Relaxed crystal structures

Ca3PtN (Pnma), relaxed in r2SCAN:
{"group": "Pnma", "cell": {"a": 6.735, "b": 9.48, "c": 6.648}, "sites": [["Ca", "4c", 0.0133, 0.25, 0.0654], ["Ca", "8d", 0.2095, 0.0341, 0.7095], ["Pt", "4c", 0.4628, 0.25, 0.9909], ["N", "4a", 0, 0, 0]]}

Ca3PdN (Pnma), relaxed in r2SCAN:
{"group": "Pnma", "cell": {"a": 6.752, "b": 9.56, "c": 6.717}, "sites": [["Ca", "4c", 0.0081, 0.25, 0.0536], ["Ca", "8d", 0.2162, 0.0276, 0.7161], ["Pd", "4c", 0.4782, 0.25, 0.9955], ["N", "4a", 0, 0, 0]]}

Ca3AuN (Pnma), relaxed in r2SCAN:
{"group": "Pnma", "cell": {"a": 6.792, "b": 9.612, "c": 6.797}, "sites": [["Ca", "4c", 0.0016, 0.25, 0.0326], ["Ca", "8d", 0.2347, 0.0166, 0.7347], ["Au", "4c", 0.4925, 0.25, 0.9983], ["N", "4a", 0, 0, 0]]}

Nb3SiN (Cmcm), relaxed in r2SCAN:
{"group": "Cmcm", "cell": {"a": 3.319, "b": 10.395, "c": 8.171}, "sites": [["Nb", "4c", 0, 0.059, 0.25], ["Nb", "8f", 0, 0.3631, 0.0499], ["Si", "4c", 0, 0.7478, 0.25], ["N", "4a", 0, 0, 0]]}
